Relaxed crystal structures

SrIn4 (I4/m), relaxed in PBEsol:
{"group": "I4/m", "cell": {"a": 7.651, "c": 4.688}, "sites": [["Sr", "2a", 0, 0, 0], ["In", "8h", 0.191, 0.4243, 0]]}

SrTl4 (I4/mmm), relaxed in r2SCAN:
{"group": "I4/mmm", "cell": {"a": 4.132, "c": 18.115}, "sites": [["Sr", "2a", 0, 0, 0], ["Tl", "4e", 0, 0, 0.3871], ["Tl", "4e", 0, 0, 0.2005]]}

SrMgIn8 (P4/m), relaxed in PBEsol:
{"group": "P4/m", "cell": {"a": 7.621, "c": 4.453}, "sites": [["Sr", "1a", 0, 0, 0], ["Mg", "1d", 0.5, 0.5, 0.5], ["In", "4j", 0.2061, 0.4054, 0], ["In", "4k", 0.681, 0.8877, 0.5]]}

SrMg8Pt (P4/m), relaxed in r2SCAN:
{"group": "P4/m", "cell": {"a": 6.995, "c": 4.792}, "sites": [["Sr", "1a", 0, 0, 0], ["Pt", "1d", 0.5, 0.5, 0.5], ["Mg", "4j", 0.2159, 0.4419, 0], ["Mg", "4k", 0.6879, 0.837, 0.5]]}

SrMgIn8 (P4/m), relaxed in r2SCAN:
{"group": "P4/m", "cell": {"a": 7.732, "c": 4.455}, "sites": [["Sr", "1a", 0, 0, 0], ["Mg", "1d", 0.5, 0.5, 0.5], ["In", "4j", 0.2123, 0.4014, 0], ["In", "4k", 0.6758, 0.888, 0.5]]}

SrPtHg8 (P4/mmm), relaxed in r2SCAN:
{"group": "P4/mmm", "cell": {"a": 7.048, "c": 4.941}, "sites": [["Sr", "1a", 0, 0, 0], ["Pt", "1d", 0.5, 0.5, 0.5], ["Hg", "4k", 0.2224, 0.2224, 0.5], ["Hg", "4n", 0.2033, 0.5, 0]]}

MgPtHg8 (P4/mmm), no spin, relaxed in r2SCAN:
{"group": "P4/mmm", "cell": {"a": 7.201, "c": 4.372}, "sites": [["Mg", "1a", 0, 0, 0], ["Pt", "1d", 0.5, 0.5, 0.5], ["Hg", "4k", 0.2106, 0.2106, 0.5], ["Hg", "4n", 0.1992, 0.5, 0]]}
